Relaxed surfaces of K3TiS3 (Cmce)

Miller indices refer to the conventional cell with roughly a = 17.9 Å, b = 6.8 Å, c = 12.5 Å. A slab's termination, or an adsorbate's site, needn't be the most stable one. Unless it was free, the lattice is the bulk crystal's, which may come from another functional.

A (001) slab (12 K, 12 S and 4 Ti atoms), relaxed in r2SCAN:
28
Lattice="6.8901 0 0 3.4451 9.16 0 0 0 26.4147" pbc="T T F"
K 1.031 0 7.843
K 5.817 3.303 8.476
K 2.372 5.857 8.476
S 2.199 2.764 8.572
S 5.644 6.396 8.572
S 4.903 0 8.858
Ti 3.443 1.455 10.009
Ti 6.888 7.705 10.009
S 1.986 0 11.133
S 4.634 2.763 11.508
S 8.079 6.397 11.508
K 7.97 3.227 11.729
K 4.524 5.933 11.729
K 5.968 0 12.197
K 2.523 0 14.218
K 4.524 3.227 14.686
K 7.97 5.933 14.686
S 1.189 2.763 14.907
S 4.634 6.397 14.907
S 5.431 0 15.281
Ti 6.888 1.455 16.406
Ti 3.443 7.705 16.406
S 1.458 0 17.557
S 5.644 2.764 17.843
S 9.089 6.396 17.843
K 2.372 3.303 17.939
K 5.817 5.857 17.939
K 4.476 0 18.572

A (100) slab (24 K, 24 S and 8 Ti atoms), relaxed in r2SCAN:
56
Lattice="6.8901 0 0 0 12.7112 0 0 0 31.205" pbc="T T F"
K 1.123 1.762 7.81
K 4.568 4.594 7.81
K 2.322 8.117 7.81
K 5.767 10.949 7.81
S 4.673 1.455 8.221
S 1.227 4.901 8.221
S 5.663 7.81 8.221
S 2.218 11.256 8.221
Ti 3.445 0 9.524
Ti 0 6.356 9.524
S 1.983 1.108 11.001
K 5.963 2.17 11.02
K 2.518 4.185 11.02
S 5.428 5.247 11.001
S 1.462 7.464 11.001
K 4.372 8.526 11.02
K 0.927 10.541 11.02
S 4.907 11.603 11.001
Ti 3.445 0 12.471
Ti 0 6.356 12.471
S 4.619 1.499 13.778
S 1.174 4.857 13.778
S 5.716 7.855 13.778
S 2.271 11.212 13.778
K 1.055 1.67 14.262
K 4.5 4.686 14.262
K 2.39 8.025 14.262
K 5.835 11.041 14.262
K 4.5 1.67 16.943
K 1.055 4.686 16.943
K 5.835 8.025 16.943
K 2.39 11.041 16.943
S 1.174 1.499 17.427
S 4.619 4.857 17.427
S 2.271 7.855 17.427
S 5.716 11.212 17.427
Ti 0 0 18.734
Ti 3.445 6.356 18.734
S 5.428 1.108 20.204
K 2.518 2.17 20.185
K 5.963 4.185 20.185
S 1.983 5.247 20.204
S 4.907 7.464 20.204
K 0.927 8.526 20.185
K 4.372 10.541 20.185
S 1.462 11.603 20.204
Ti 0 0 21.681
Ti 3.445 6.356 21.681
S 1.227 1.455 22.984
S 4.673 4.901 22.984
S 2.218 7.81 22.984
S 5.663 11.256 22.984
K 4.568 1.762 23.395
K 1.123 4.594 23.395
K 5.767 8.117 23.395
K 2.322 10.949 23.395

A (111) slab (24 K, 24 S and 8 Ti atoms), relaxed in r2SCAN with the first 22 atoms held:
56
Lattice="9.7864 0 0 2.4255 14.2536 0 0 0 27.5566" pbc="T T F"
S 5.399 4.331 11.518
S 3.102 8.474 11.704
S 10.451 11.376 11.68
S 4.603 0.628 12.015
K 3.963 14.097 11.99
S 1.89 3.199 12.643
K 8.327 3.883 12.648
K 7.602 0.068 12.873
K 5.823 7.034 13.19
S 5.815 10.5 13.407
K 2.1 6.189 13.531
K 2.751 10.983 14.025
S 8.822 6.672 14.149
K 8.815 10.138 14.366
K 4.61 2.85 14.683
K 6.311 13.288 14.909
S 2.961 13.973 14.913
S 7.609 2.29 15.542
K 0.888 3.074 15.567
S 4.186 5.795 15.877
S 1.749 8.697 15.853
S 9.238 12.84 16.038
K 4.734 9.789 7.737
S 1.735 9.676 8.383
K 11.725 13.123 8.811
S 3.007 2.709 9.139
K 7.212 5.689 9.358
K 6.169 1.876 9.475
K 3.17 6.141 9.619
S 6.482 8.596 10.026
S 10.062 5.27 10.111
S 4.298 11.655 10.138
S 9.131 1.542 10.339
Ti 1.077 3.144 10.418
Ti 2.36 10.313 10.457
K 9.554 8.229 10.949
K 7.441 11.948 10.889
Ti 3.745 2.703 11.349
Ti 5.003 9.772 11.365
Ti 8.467 0.215 16.207
Ti 9.634 7.399 16.192
K 5.083 8.943 16.608
K 7.197 5.224 16.668
Ti 2.491 6.859 17.099
Ti 3.774 14.028 17.139
S 3.08 1.376 17.218
S 10.339 5.517 17.418
S 4.576 11.902 17.446
S 8.156 8.576 17.531
K 11.467 11.031 17.937
K 6.043 1.042 18.081
K 7.426 11.482 18.199
S 9.205 0.209 18.418
K 2.912 4.048 18.745
S 3.116 7.496 19.173
K 9.904 7.382 19.819

A (203) slab (36 K, 36 S and 12 Ti atoms), relaxed in r2SCAN with the first 48 atoms held:
84
Lattice="6.8901 0 0 3.4451 30.2774 0 0 0 30.892" pbc="T T F"
S 9.204 22.439 12.32
K 5.967 9.258 12.443
K 5.861 22.931 12.425
K 7.92 15.66 12.698
K 7.813 29.333 12.681
S 4.576 16.152 12.803
S 5.759 1.851 13.191
Ti 3.445 20.617 13.173
K 2.416 2.25 13.498
S 1.923 8.749 13.543
S 8.813 18.86 13.504
K 9.306 25.359 13.548
Ti 3.445 6.992 13.873
S 5.759 25.758 13.856
S 4.576 11.457 14.243
K 7.92 11.949 14.348
K 4.368 28.554 14.366
K 5.861 4.678 14.621
K 5.967 18.351 14.604
S 2.314 5.17 14.726
Ti 3.445 9.635 15.096
S 4.576 21.147 15.114
S 4.968 7.878 15.427
K 7.92 21.546 15.421
K 4.475 14.377 15.471
S 8.413 28.045 15.465
S 8.022 14.776 15.778
Ti 6.89 26.287 15.796
S 2.314 0.475 16.166
K 5.861 0.967 16.271
K 2.522 17.572 16.288
K 0.923 7.369 16.526
K 4.475 23.973 16.544
S 8.022 24.466 16.649
S 2.314 10.165 17.036
Ti 6.89 28.931 17.019
K 5.861 10.564 17.344
S 5.368 27.173 17.349
K 2.416 3.395 17.394
S 5.368 17.063 17.388
S 5.759 3.794 17.701
Ti 6.89 15.306 17.719
S 8.022 19.771 18.089
K 4.368 6.59 18.211
K 4.475 20.263 18.194
K 9.412 26.665 18.449
K 2.416 12.992 18.467
S 5.759 13.484 18.572
K 8.06 28.076 7.91
S 4.764 28.363 8.211
K 2.412 0.952 8.669
S 5.476 0.534 9.562
K 5.71 17.061 9.836
Ti 3.487 28.996 10.021
S 2.155 17.316 10.119
S 1.251 3.165 10.492
K 4.546 3.663 10.62
K 7.976 20.194 10.567
S 9.154 27.208 10.829
K 5.808 26.775 10.872
Ti 6.915 1.354 11.246
S 4.91 19.745 11.528
S 4.959 29.864 11.632
K 1.091 5.989 11.707
Ti 3.41 17.951 11.949
S 4.654 6.457 11.974
Ti 6.855 17.972 18.943
S 8.099 29.466 18.918
K 4.536 29.934 19.185
S 1.514 6.059 19.26
S 8.355 16.178 19.364
Ti 6.915 4.292 19.646
K 2.362 9.148 20.02
S 5.709 8.715 20.063
K 4.546 1.982 20.272
K 4.531 15.729 20.325
S 1.251 2.481 20.4
S 5.6 18.607 20.773
Ti 6.932 6.927 20.871
K 2.265 18.862 21.056
S 5.476 5.112 21.33
K 2.412 4.694 22.223
S 1.319 7.56 22.681
K 4.614 7.847 22.982
